Relaxed structures from a DFT study of N on C's site at the Si core of the basal 30° Shockley partial in SiC (P63mc)

They can include metastable forms and reference structures, such as a clean host or a free molecule. Learned potentials proposed many of the starting structures, and made any amorphous part.

The defect in the dipole's cell (C447NSi448, net moment 1 μB), relaxed in r2SCAN:
896
Lattice="19.1785 -20.1684 -0.681 18.2296 20.1684 0.7312 0 0 12.3107" pbc="T T T"
Si 11.868 0.265 0.046
Si 20.818 -2.2 0.135
C 15.396 -0.33 0.088
C 17.268 -17.956 0.188
Si 20.834 -17.332 0.191
C 20.888 -15.441 0.247
C 20.898 -5.352 0.244
Si 19.105 -4.729 0.23
C 19.053 -2.833 0.16
C 24.433 -2.798 0.187
Si 15.492 -2.219 0.194
Si 26.208 -2.14 0.197
C 15.553 -15.434 0.285
Si 19.114 -14.81 0.259
C 19.143 -12.913 0.293
C 24.503 -12.925 0.315
Si 15.588 -12.289 0.328
Si 20.927 -12.29 0.293
C 15.593 -10.404 0.326
C 20.933 -10.397 0.303
Si 17.37 -9.773 0.303
Si 22.715 -9.762 0.324
C 17.362 -7.879 0.285
C 22.707 -7.859 0.319
Si 15.583 -7.262 0.3
Si 20.919 -7.244 0.285
C 15.563 -5.376 0.273
Si 13.782 -4.756 0.312
Si 24.473 -4.696 0.279
C 13.743 -2.863 0.276
Si 10.249 -2.318 0.337
C 13.807 -12.905 0.368
C 10.257 -10.393 0.429
C 26.289 -10.402 0.385
Si 12.038 -9.775 0.377
C 12.033 -7.894 0.357
Si 10.253 -7.286 0.418
Si 26.285 -7.212 0.393
C 10.249 -5.414 0.422
C 26.281 -5.297 0.36
Si 28.071 -9.768 0.451
C 28.067 -7.854 0.477
Si 8.479 -4.785 0.495
Si 29.895 -4.697 0.543
C 8.486 -2.907 0.534
C 31.672 -5.349 0.596
C 29.936 -2.795 0.604
Si 4.997 -2.22 0.648
Si 8.666 0.249 0.59
C 3.219 -2.845 0.664
Si 31.754 -2.192 0.688
C 5.073 -0.327 0.746
C 31.877 -0.296 0.836
Si 3.323 0.314 0.774
Si 35.42 0.324 0.834
Si 30.148 0.345 0.91
C 3.425 2.203 0.87
Si 7.049 2.788 0.935
C 8.848 2.115 0.987
C 30.192 2.241 1.034
Si 33.74 2.848 0.959
C 7.091 4.686 0.995
Si 5.303 5.338 0.963
Si 7.112 7.86 1.041
Si 28.499 2.976 1.108
Si 10.698 5.297 1.122
Si 32.023 5.373 1.069
C 10.691 7.212 1.124
C 28.481 4.81 1.177
Si 26.707 5.423 1.24
C 26.709 7.294 1.235
Si 12.473 7.853 1.206
Si 28.49 7.904 1.175
C 12.465 9.754 1.216
Si 24.927 10.399 1.229
C 24.929 12.279 1.224
Si 12.472 12.923 1.247
C 25.025 2.253 1.325
C 12.498 4.684 1.258
C 23.186 4.752 1.325
Si 16.077 5.35 1.329
Si 21.404 5.373 1.345
C 16.054 7.246 1.284
C 21.386 7.263 1.312
Si 17.828 7.876 1.305
Si 23.155 7.896 1.286
C 17.819 9.765 1.293
C 23.151 9.774 1.268
Si 14.249 10.39 1.262
Si 19.597 10.4 1.293
C 14.253 12.291 1.281
C 19.603 12.292 1.299
Si 17.827 12.916 1.308
Si 23.158 12.909 1.27
C 17.852 14.805 1.338
C 23.174 14.791 1.3
Si 16.081 15.439 1.337
Si 21.409 15.432 1.336
Si 25.073 0.352 1.439
C 14.342 2.189 1.423
C 19.709 2.216 1.43
Si 12.524 2.786 1.353
Si 17.918 2.837 1.428
Si 23.227 2.868 1.379
C 17.867 4.726 1.36
C 16.131 17.334 1.398
Si 17.922 17.966 1.415
C 23.347 -0.294 1.531
Si 19.807 0.321 1.537
C 18.001 19.859 1.492
C 18.061 -0.321 1.576
Si 14.452 0.298 1.601
C 19.93 -17.958 1.716
Si 18.165 -17.328 1.735
C 16.395 -2.846 1.733
C 21.732 -2.82 1.697
Si 18.15 -2.21 1.687
Si 23.502 -2.181 1.691
C 12.664 -0.352 1.694
C 18.216 -15.438 1.792
Si 16.449 -14.807 1.823
Si 21.792 -14.816 1.796
C 21.82 -12.915 1.83
Si 18.254 -12.291 1.837
C 18.261 -10.401 1.841
Si 20.04 -9.768 1.839
C 14.695 -7.881 1.848
C 20.031 -7.871 1.825
Si 18.248 -7.253 1.817
C 18.226 -5.364 1.781
C 23.583 -5.331 1.821
Si 16.441 -4.74 1.793
Si 21.782 -4.717 1.777
C 27.204 -2.715 1.819
Si 12.828 -2.234 1.808
C 16.473 -12.913 1.858
Si 12.928 -12.276 1.916
Si 23.607 -12.294 1.851
C 12.928 -10.399 1.908
C 23.611 -10.395 1.869
Si 14.704 -9.772 1.868
Si 25.394 -9.76 1.914
C 25.388 -7.846 1.921
Si 12.914 -7.267 1.884
Si 23.598 -7.229 1.862
C 12.894 -5.38 1.868
Si 11.114 -4.758 1.944
Si 27.191 -4.655 1.905
Si 9.365 -9.775 1.976
C 9.362 -7.9 1.962
Si 7.589 -7.276 2.022
Si 28.966 -7.224 2.033
C 7.598 -5.401 2.045
C 11.067 -2.832 1.95
C 28.975 -5.315 2.051
Si 5.838 -4.749 2.104
Si 7.664 -2.258 2.116
Si 29.046 -2.159 2.144
Si 32.582 -4.722 2.159
C 5.875 -2.856 2.162
C 32.631 -2.824 2.226
Si 2.347 -2.207 2.213
C 7.826 -0.367 2.194
Si 34.432 -2.199 2.264
C 2.418 -0.313 2.29
Si 0.665 0.321 2.312
Si 6.024 0.289 2.275
Si 27.633 0.547 2.33
C 34.518 -0.305 2.362
Si 32.762 0.332 2.401
C 6.125 2.176 2.442
Si 4.342 2.82 2.426
C 29.263 -0.273 2.46
C 32.842 2.219 2.493
C 4.395 4.714 2.486
Si 9.78 2.727 2.618
Si 31.099 2.864 2.562
C 9.792 4.646 2.625
C 31.126 4.75 2.615
Si 8 5.309 2.558
C 8.009 7.223 2.585
N 27.615 2.371 2.706
Si 29.377 5.419 2.696
C 29.377 7.292 2.706
Si 9.793 7.849 2.653
C 9.788 9.756 2.679
Si 11.569 10.392 2.745
Si 25.832 2.925 2.835
C 25.84 4.777 2.8
Si 13.395 5.329 2.8
Si 24.053 5.392 2.848
C 13.376 7.231 2.761
C 24.048 7.275 2.823
Si 15.154 7.866 2.811
Si 20.494 7.885 2.848
Si 25.819 7.904 2.78
C 15.144 9.759 2.807
C 20.486 9.77 2.83
C 25.816 9.775 2.76
Si 16.925 10.395 2.829
Si 22.262 10.403 2.811
C 11.569 12.301 2.772
C 16.932 12.291 2.842
C 22.268 12.29 2.811
Si 15.152 12.916 2.83
Si 20.495 12.916 2.839
C 11.608 2.136 2.895
C 22.36 2.23 2.933
C 15.192 4.713 2.868
C 20.529 4.736 2.896
Si 18.745 5.361 2.892
C 18.722 7.255 2.851
C 15.177 14.808 2.861
C 20.516 14.801 2.869
Si 18.749 15.437 2.886
C 18.794 17.33 2.943
C 26.067 -0.22 3.001
Si 22.445 0.335 3.05
C 17.04 2.206 2.977
Si 15.239 2.824 2.95
Si 20.576 2.848 2.955
C 15.405 -0.334 3.132
C 20.701 -0.311 3.095
Si 17.15 0.31 3.09
C 19.051 -2.833 3.24
Si 20.815 -2.199 3.215
C 17.267 -17.956 3.265
Si 20.835 -17.332 3.268
C 20.889 -15.441 3.325
Si 19.115 -14.81 3.336
C 15.563 -5.376 3.347
C 20.897 -5.352 3.322
Si 19.104 -4.729 3.309
C 13.743 -2.867 3.333
C 24.454 -2.777 3.264
Si 15.492 -2.223 3.259
Si 26.244 -2.114 3.289
Si 11.792 0.255 3.295
C 15.553 -15.434 3.361
C 13.808 -12.904 3.444
C 19.143 -12.913 3.371
C 24.501 -12.922 3.392
Si 15.589 -12.289 3.403
Si 20.927 -12.29 3.37
C 15.593 -10.404 3.401
C 20.933 -10.397 3.381
Si 17.37 -9.772 3.38
Si 22.714 -9.763 3.402
C 12.033 -7.894 3.434
C 17.362 -7.879 3.361
C 22.706 -7.861 3.396
Si 15.583 -7.262 3.377
Si 20.918 -7.244 3.363
C 26.283 -5.297 3.436
Si 13.783 -4.758 3.385
Si 24.482 -4.687 3.357
C 10.257 -10.392 3.506
C 26.289 -10.402 3.462
Si 12.038 -9.775 3.453
Si 28.071 -9.768 3.528
Si 10.253 -7.287 3.486
Si 26.286 -7.212 3.469
C 10.248 -5.417 3.492
C 28.067 -7.854 3.554
Si 8.476 -4.79 3.584
Si 29.894 -4.699 3.624
C 8.474 -2.917 3.645
Si 10.229 -2.316 3.597
C 31.671 -5.349 3.674
C 3.219 -2.844 3.735
C 29.933 -2.798 3.691
Si 4.998 -2.22 3.718
Si 31.749 -2.188 3.773
C 5.082 -0.326 3.789
Si 3.327 0.314 3.831
Si 8.593 0.263 3.839
C 31.857 -0.294 3.931
Si 35.422 0.324 3.912
C 3.427 2.203 3.944
Si 30.106 0.348 4.011
Si 7.035 2.803 4.021
Si 33.741 2.847 4.034
Si 5.3 5.343 4.042
C 8.813 2.139 4.084
C 30.181 2.238 4.09
C 7.083 4.696 4.074
Si 32.023 5.375 4.148
Si 7.112 7.86 4.119
C 10.218 -0.507 4.158
Si 28.48 2.935 4.239
C 28.477 4.788 4.232
Si 10.7 5.297 4.196
C 10.691 7.212 4.2
C 12.504 4.688 4.33
Si 26.711 5.417 4.325
C 26.71 7.291 4.312
Si 12.473 7.852 4.283
Si 28.489 7.906 4.252
C 12.465 9.754 4.294
C 23.151 9.775 4.343
Si 14.249 10.39 4.339
Si 24.927 10.4 4.306
C 24.929 12.281 4.3
Si 12.472 12.923 4.325
Si 23.159 12.91 4.345
C 25.009 2.261 4.388
Si 12.537 2.796 4.425
Si 23.222 2.869 4.448
C 17.865 4.725 4.438
C 23.184 4.753 4.402
Si 16.076 5.348 4.406
Si 21.403 5.374 4.422
C 16.053 7.245 4.362
C 21.385 7.264 4.388
Si 17.828 7.876 4.383
Si 23.155 7.896 4.364
C 17.818 9.765 4.37
Si 19.596 10.399 4.371
C 14.253 12.291 4.359
C 19.603 12.292 4.377
Si 17.827 12.916 4.386
C 17.852 14.804 4.416
C 23.174 14.792 4.373
Si 16.081 15.439 4.415
Si 21.409 15.432 4.411
Si 25.11 0.368 4.51
C 14.359 2.191 4.495
C 19.706 2.215 4.509
Si 17.915 2.835 4.507
C 16.131 17.334 4.475
Si 17.922 17.966 4.492
C 23.364 -0.286 4.59
Si 19.797 0.32 4.616
C 18.001 19.859 4.571
C 18.043 -0.32 4.657
Si 14.537 0.297 4.663
C 19.932 -17.959 4.794
Si 18.166 -17.33 4.813
C 16.384 -2.843 4.812
C 21.736 -2.818 4.771
Si 18.143 -2.209 4.766
Si 23.506 -2.174 4.765
C 12.848 -0.367 4.751
C 18.216 -15.439 4.87
Si 16.447 -14.807 4.902
Si 21.789 -14.812 4.875
C 16.472 -12.912 4.935
C 21.819 -12.913 4.908
Si 18.254 -12.291 4.914
Si 23.607 -12.294 4.93
C 18.26 -10.401 4.918
C 23.611 -10.395 4.948
Si 14.708 -9.779 4.946
Si 20.039 -9.768 4.917
C 14.705 -7.895 4.925
C 20.03 -7.871 4.903
Si 18.246 -7.253 4.895
Si 23.598 -7.23 4.937
C 12.928 -5.419 4.945
C 18.223 -5.364 4.859
C 23.584 -5.332 4.894
Si 16.436 -4.738 4.872
Si 21.784 -4.716 4.853
C 27.199 -2.729 4.9
Si 12.874 -2.261 4.881
Si 12.926 -12.277 4.993
C 12.928 -10.399 4.985
Si 25.394 -9.76 4.992
C 9.365 -7.892 5.041
C 25.389 -7.846 4.998
Si 12.93 -7.287 4.962
Si 11.154 -4.838 5.018
Si 27.189 -4.66 4.983
C 11.168 -3.009 5.02
Si 9.367 -9.771 5.054
Si 7.588 -7.278 5.101
Si 28.966 -7.226 5.111
C 7.59 -5.406 5.125
C 28.974 -5.32 5.129
Si 5.828 -4.755 5.183
Si 32.583 -4.724 5.236
C 5.843 -2.87 5.241
Si 7.601 -2.25 5.198
Si 29.024 -2.15 5.225
C 32.635 -2.828 5.301
Si 2.353 -2.207 5.291
Si 34.433 -2.199 5.341
C 7.614 -0.357 5.294
C 2.436 -0.313 5.367
C 34.524 -0.306 5.437
Si 0.673 0.32 5.39
Si 5.927 0.305 5.366
C 29.161 -0.264 5.517
Si 32.773 0.332 5.469
C 6.101 2.189 5.522
Si 4.332 2.832 5.506
C 32.837 2.221 5.564
Si 31.089 2.866 5.638
C 4.389 4.722 5.564
Si 8.002 5.31 5.635
Si 9.799 2.741 5.685
C 9.798 4.653 5.702
C 31.124 4.75 5.688
C 8.009 7.223 5.663
Si 9.793 7.849 5.731
C 27.582 2.362 5.755
Si 29.373 5.412 5.763
C 13.375 7.229 5.839
C 29.376 7.288 5.776
C 9.788 9.756 5.757
C 25.817 9.778 5.837
Si 11.57 10.392 5.823
C 11.569 12.301 5.849
C 10.244 -0.515 5.899
Si 25.834 2.932 5.907
C 15.19 4.713 5.949
C 25.82 4.797 5.88
Si 13.393 5.326 5.88
Si 24.049 5.402 5.928
C 18.722 7.255 5.929
C 24.043 7.284 5.901
Si 15.154 7.865 5.889
Si 20.494 7.885 5.925
Si 25.818 7.905 5.857
C 15.144 9.758 5.884
C 20.487 9.77 5.908
Si 16.925 10.394 5.907
Si 22.263 10.403 5.888
C 16.932 12.29 5.919
C 22.269 12.291 5.888
Si 15.153 12.915 5.908
Si 20.496 12.916 5.916
C 15.179 14.807 5.938
C 20.518 14.802 5.947
C 11.639 2.154 5.955
C 22.365 2.23 6.008
Si 15.236 2.823 6.031
Si 20.579 2.848 6.031
C 20.529 4.736 5.972
Si 18.746 5.361 5.969
Si 18.75 15.437 5.964
C 18.797 17.331 6.021
C 25.946 -0.288 6.05
Si 22.457 0.336 6.118
Si 27.59 0.545 6.144
C 17.037 2.206 6.059
C 15.396 -0.33 6.243
C 20.709 -0.311 6.168
Si 11.868 0.265 6.202
Si 17.146 0.311 6.188
C 17.264 -17.956 6.341
Si 20.834 -17.332 6.347
C 19.053 -2.833 6.315
C 24.432 -2.8 6.343
Si 15.492 -2.219 6.349
Si 20.818 -2.2 6.29
C 15.551 -15.434 6.439
C 20.888 -15.441 6.403
Si 19.114 -14.81 6.414
C 19.143 -12.913 6.448
Si 20.927 -12.29 6.448
C 17.362 -7.879 6.441
Si 20.919 -7.244 6.44
C 15.563 -5.376 6.428
C 20.898 -5.352 6.398
Si 19.105 -4.729 6.386
Si 24.473 -4.697 6.435
C 13.743 -2.863 6.431
Si 26.208 -2.142 6.356
C 13.806 -12.906 6.522
C 24.503 -12.925 6.47
Si 15.587 -12.29 6.483
C 15.593 -10.404 6.482
C 20.933 -10.397 6.459
C 26.289 -10.402 6.54
Si 12.038 -9.776 6.532
Si 17.37 -9.773 6.459
Si 22.714 -9.762 6.479
C 12.033 -7.894 6.512
C 22.707 -7.859 6.473
Si 15.583 -7.262 6.455
Si 26.285 -7.212 6.548
C 26.281 -5.298 6.515
Si 13.782 -4.756 6.468
Si 10.249 -2.318 6.492
C 10.258 -10.394 6.583
Si 28.071 -9.768 6.606
C 28.067 -7.854 6.632
Si 10.254 -7.286 6.573
C 10.249 -5.415 6.577
Si 8.479 -4.785 6.651
Si 29.896 -4.7 6.699
C 8.486 -2.907 6.69
Si 8.666 0.249 6.746
C 31.673 -5.351 6.751
C 3.219 -2.845 6.819
C 29.939 -2.802 6.759
Si 4.997 -2.22 6.804
Si 31.754 -2.192 6.844
C 5.072 -0.327 6.901
Si 3.323 0.315 6.929
C 31.878 -0.298 6.991
Si 35.419 0.324 6.989
C 3.424 2.203 7.025
Si 30.145 0.344 7.068
C 8.848 2.115 7.143
Si 7.049 2.788 7.091
Si 33.735 2.847 7.113
Si 5.303 5.338 7.119
C 30.198 2.24 7.176
C 7.091 4.686 7.15
Si 32.02 5.372 7.224
Si 7.112 7.86 7.196
Si 28.482 2.968 7.289
C 28.487 4.822 7.315
Si 10.698 5.297 7.277
C 10.691 7.212 7.279
Si 28.489 7.902 7.329
C 12.498 4.684 7.414
Si 26.71 5.421 7.4
C 16.053 7.246 7.44
C 26.708 7.296 7.389
Si 12.473 7.853 7.361
Si 23.153 7.898 7.442
C 12.465 9.754 7.371
C 17.819 9.765 7.448
C 23.15 9.776 7.422
Si 14.249 10.39 7.417
Si 19.597 10.4 7.448
Si 24.927 10.4 7.384
C 14.253 12.291 7.437
C 24.929 12.28 7.379
Si 12.473 12.923 7.403
Si 23.158 12.909 7.425
C 24.998 2.252 7.472
Si 12.524 2.786 7.509
Si 23.222 2.867 7.531
C 17.867 4.726 7.515
C 23.181 4.753 7.48
Si 16.077 5.35 7.484
Si 21.403 5.373 7.5
C 21.384 7.264 7.467
Si 17.828 7.876 7.461
C 19.603 12.292 7.455
Si 17.827 12.916 7.463
C 17.852 14.805 7.493
C 23.174 14.791 7.455
Si 16.081 15.439 7.493
Si 21.409 15.432 7.491
Si 25.072 0.351 7.597
C 14.342 2.189 7.578
C 19.709 2.216 7.585
Si 17.919 2.837 7.583
C 16.13 17.334 7.553
Si 17.921 17.966 7.57
C 18 19.86 7.647
C 18.061 -0.322 7.731
C 23.343 -0.297 7.685
Si 19.807 0.321 7.692
Si 18.15 -2.21 7.842
Si 23.5 -2.183 7.847
C 12.664 -0.352 7.849
Si 14.453 0.298 7.756
C 19.928 -17.958 7.871
Si 18.163 -17.328 7.89
C 18.215 -15.439 7.947
C 18.226 -5.364 7.937
Si 16.441 -4.74 7.949
Si 21.782 -4.719 7.932
C 16.395 -2.846 7.888
C 21.73 -2.822 7.852
Si 16.447 -14.808 7.978
Si 21.792 -14.816 7.951
C 16.472 -12.914 8.013
C 21.82 -12.915 7.985
Si 18.253 -12.291 7.992
Si 23.607 -12.294 8.007
C 18.26 -10.401 7.996
C 23.61 -10.395 8.025
Si 14.704 -9.772 8.023
Si 20.039 -9.768 7.994
C 14.695 -7.881 8.003
C 20.031 -7.871 7.981
Si 12.914 -7.267 8.039
Si 18.248 -7.253 7.973
Si 23.598 -7.231 8.017
C 12.894 -5.38 8.023
C 23.582 -5.334 7.976
C 27.206 -2.721 7.973
Si 12.828 -2.234 7.963
Si 12.926 -12.277 8.071
C 12.928 -10.399 8.063
Si 9.366 -9.776 8.131
Si 25.394 -9.76 8.069
C 9.363 -7.901 8.118
C 25.388 -7.847 8.076
Si 11.114 -4.758 8.099
Si 27.191 -4.656 8.06
C 11.068 -2.833 8.106
Si 7.59 -7.276 8.178
Si 28.966 -7.225 8.189
C 7.598 -5.402 8.2
C 28.975 -5.317 8.206
Si 5.838 -4.75 8.26
Si 32.582 -4.723 8.314
C 5.875 -2.856 8.317
Si 7.664 -2.258 8.271
Si 29.051 -2.16 8.299
C 7.826 -0.367 8.349
C 32.631 -2.825 8.382
Si 2.346 -2.207 8.369
Si 34.431 -2.199 8.42
C 2.418 -0.313 8.445
Si 6.023 0.289 8.43
C 34.518 -0.306 8.518
Si 0.665 0.321 8.468
Si 27.635 0.55 8.502
C 29.271 -0.293 8.611
Si 32.761 0.331 8.556
C 6.125 2.175 8.597
C 32.841 2.219 8.648
Si 4.342 2.82 8.582
C 4.395 4.714 8.641
Si 31.094 2.861 8.717
Si 8 5.309 8.714
C 8.009 7.223 8.741
Si 9.78 2.727 8.773
C 9.792 4.646 8.78
C 31.124 4.749 8.769
Si 29.372 5.417 8.848
Si 9.793 7.849 8.808
C 9.788 9.756 8.835
C 27.617 2.369 8.857
C 13.376 7.231 8.916
C 29.377 7.293 8.86
Si 25.817 7.904 8.934
C 25.816 9.776 8.915
Si 11.57 10.392 8.901
C 11.57 12.3 8.927
Si 25.851 2.92 8.981
C 15.193 4.713 9.024
C 25.825 4.791 8.955
Si 13.395 5.329 8.955
Si 18.745 5.361 9.047
Si 24.053 5.398 9.002
C 18.722 7.255 9.007
C 24.043 7.281 8.978
Si 15.155 7.866 8.967
Si 20.493 7.885 9.003
C 15.145 9.759 8.962
C 20.486 9.77 8.986
Si 16.926 10.395 8.984
Si 22.262 10.403 8.966
C 16.932 12.291 8.997
C 22.268 12.29 8.967
Si 15.153 12.915 8.985
Si 20.495 12.916 8.994
C 15.178 14.808 9.016
C 20.516 14.801 9.024
Si 18.748 15.437 9.042
C 26.055 -0.246 9.15
C 11.608 2.136 9.051
C 17.041 2.206 9.132
C 22.357 2.23 9.088
Si 15.24 2.824 9.106
Si 20.577 2.848 9.11
C 20.528 4.736 9.051
C 18.794 17.33 9.098
Si 17.151 0.31 9.245
Si 22.445 0.335 9.204
C 15.405 -0.334 9.288
C 20.701 -0.311 9.251
C 17.267 -17.956 9.421
Si 20.834 -17.332 9.423
C 19.051 -2.834 9.396
C 24.448 -2.787 9.418
Si 15.492 -2.223 9.414
Si 20.814 -2.2 9.37
Si 26.236 -2.119 9.437
C 15.552 -15.434 9.517
C 20.888 -15.441 9.48
Si 19.114 -14.811 9.491
C 19.142 -12.913 9.526
C 24.501 -12.922 9.548
Si 20.927 -12.291 9.525
C 20.933 -10.397 9.536
Si 17.37 -9.773 9.536
C 17.362 -7.879 9.517
Si 15.583 -7.262 9.532
Si 20.918 -7.245 9.518
C 15.564 -5.376 9.502
C 20.896 -5.353 9.478
Si 13.783 -4.758 9.54
Si 19.104 -4.729 9.465
Si 24.479 -4.691 9.512
C 13.744 -2.867 9.488
Si 11.792 0.255 9.45
C 13.807 -12.905 9.6
Si 15.588 -12.29 9.559
C 15.593 -10.404 9.556
C 26.289 -10.402 9.618
Si 12.038 -9.776 9.608
Si 22.714 -9.764 9.557
C 12.033 -7.894 9.59
C 22.706 -7.861 9.551
Si 10.253 -7.287 9.641
Si 26.286 -7.212 9.624
C 10.248 -5.417 9.647
C 26.283 -5.299 9.591
C 10.258 -10.393 9.663
Si 28.071 -9.768 9.684
C 28.067 -7.854 9.709
Si 8.476 -4.791 9.739
C 31.672 -5.35 9.83
Si 29.894 -4.7 9.781
C 8.474 -2.917 9.8
C 29.934 -2.802 9.849
Si 10.229 -2.316 9.752
C 3.219 -2.844 9.89
Si 4.998 -2.22 9.873
Si 31.748 -2.187 9.929
C 5.081 -0.326 9.945
Si 3.327 0.314 9.986
Si 8.593 0.263 9.995
C 31.856 -0.294 10.089
Si 35.422 0.324 10.068
C 3.427 2.203 10.099
Si 30.103 0.355 10.159
C 8.813 2.139 10.239
Si 7.035 2.803 10.176
Si 33.739 2.846 10.19
C 7.083 4.696 10.229
Si 5.3 5.343 10.197
C 10.218 -0.507 10.313
C 30.201 2.241 10.263
Si 32.021 5.374 10.302
Si 7.112 7.86 10.274
Si 28.479 2.935 10.377
C 28.483 4.803 10.399
Si 10.7 5.297 10.351
C 10.691 7.212 10.356
Si 12.473 7.852 10.439
Si 28.488 7.903 10.408
C 12.465 9.753 10.449
C 24.998 2.261 10.547
C 12.504 4.688 10.485
Si 26.712 5.417 10.472
C 16.053 7.245 10.518
C 21.384 7.265 10.544
C 26.709 7.294 10.467
Si 17.828 7.876 10.539
Si 23.153 7.898 10.518
C 17.818 9.765 10.526
C 23.15 9.776 10.5
Si 14.249 10.39 10.495
Si 19.597 10.399 10.526
Si 24.927 10.4 10.461
C 14.253 12.291 10.514
C 19.603 12.292 10.533
C 24.929 12.281 10.455
Si 12.472 12.923 10.481
Si 17.827 12.916 10.541
Si 23.159 12.91 10.501
C 23.174 14.792 10.528
Si 12.537 2.796 10.58
Si 23.224 2.868 10.603
C 17.866 4.725 10.594
C 23.182 4.754 10.557
Si 16.076 5.348 10.562
Si 21.404 5.374 10.577
C 17.852 14.804 10.572
Si 16.081 15.439 10.57
Si 21.409 15.432 10.566
C 16.131 17.333 10.631
Si 17.922 17.966 10.648
C 23.364 -0.289 10.746
Si 25.111 0.369 10.654
C 14.359 2.191 10.65
C 19.708 2.215 10.666
Si 17.917 2.835 10.663
C 18.001 19.859 10.726
C 18.043 -0.32 10.813
Si 14.537 0.297 10.818
Si 19.798 0.32 10.772
C 19.933 -17.959 10.949
C 21.735 -2.819 10.927
Si 18.143 -2.209 10.921
Si 23.505 -2.176 10.918
C 12.848 -0.367 10.906
Si 18.167 -17.33 10.968
C 18.216 -15.439 11.025
Si 21.789 -14.812 11.03
C 18.223 -5.364 11.015
Si 16.436 -4.738 11.027
Si 21.784 -4.717 11.008
C 16.384 -2.843 10.967
Si 12.874 -2.261 11.037
Si 16.448 -14.807 11.057
C 16.472 -12.912 11.091
C 21.819 -12.913 11.063
Si 12.927 -12.278 11.15
Si 18.254 -12.291 11.069
Si 23.607 -12.294 11.085
C 12.928 -10.399 11.141
C 18.26 -10.401 11.074
C 23.611 -10.395 11.103
Si 14.708 -9.779 11.101
Si 20.039 -9.768 11.072
Si 25.394 -9.76 11.147
C 14.705 -7.895 11.081
C 20.03 -7.871 11.059
Si 12.931 -7.287 11.117
Si 18.246 -7.253 11.051
Si 23.598 -7.231 11.093
C 12.928 -5.419 11.1
C 23.583 -5.333 11.05
Si 27.189 -4.659 11.137
C 27.197 -2.73 11.053
Si 9.367 -9.771 11.209
C 9.365 -7.892 11.196
C 25.389 -7.846 11.153
Si 11.154 -4.838 11.173
C 11.168 -3.009 11.175
Si 7.588 -7.278 11.257
Si 28.965 -7.226 11.267
C 7.59 -5.406 11.28
C 28.973 -5.32 11.285
Si 5.828 -4.755 11.338
Si 32.583 -4.724 11.391
C 5.843 -2.87 11.397
Si 7.601 -2.25 11.353
Si 2.354 -2.207 11.446
Si 29.02 -2.147 11.377
C 7.614 -0.357 11.449
C 32.635 -2.828 11.457
Si 34.434 -2.199 11.496
C 2.437 -0.313 11.522
Si 0.673 0.32 11.545
Si 5.927 0.305 11.521
C 34.524 -0.306 11.593
Si 32.774 0.332 11.623
C 29.154 -0.256 11.676
C 6.101 2.189 11.677
C 32.843 2.22 11.727
Si 4.332 2.832 11.662
C 4.389 4.722 11.719
Si 9.799 2.74 11.84
Si 31.096 2.868 11.792
C 31.126 4.751 11.848
Si 8.002 5.31 11.79
C 8.009 7.223 11.818
C 27.584 2.379 11.938
C 9.798 4.653 11.857
Si 29.375 5.412 11.917
C 29.376 7.288 11.939
Si 9.793 7.849 11.886
C 9.788 9.756 11.912
Si 25.833 2.938 12.048
C 25.82 4.801 12.034
Si 13.393 5.326 12.036
C 13.375 7.229 11.995
Si 15.154 7.865 12.045
Si 25.818 7.905 12.01
C 15.144 9.758 12.04
C 25.817 9.778 11.993
Si 11.57 10.392 11.978
Si 22.263 10.403 12.044
C 11.569 12.301 12.005
C 22.269 12.291 12.044
C 10.244 -0.515 12.054
C 11.639 2.154 12.11
C 15.191 4.713 12.104
C 20.531 4.735 12.129
Si 18.746 5.36 12.124
Si 24.049 5.404 12.079
C 18.723 7.255 12.084
C 24.042 7.284 12.056
Si 20.494 7.885 12.081
C 20.487 9.77 12.064
Si 16.925 10.394 12.062
C 16.932 12.29 12.075
Si 15.153 12.915 12.063
Si 20.496 12.916 12.072
C 15.178 14.807 12.094
C 20.518 14.802 12.102
Si 18.75 15.437 12.119
C 25.951 -0.282 12.208
C 17.037 2.206 12.214
C 22.37 2.23 12.169
Si 15.236 2.823 12.187
Si 20.582 2.848 12.189
C 18.797 17.331 12.176
C 20.71 -0.31 12.324
Si 17.146 0.311 12.343
Si 22.459 0.335 12.271
Si 27.588 0.561 12.291
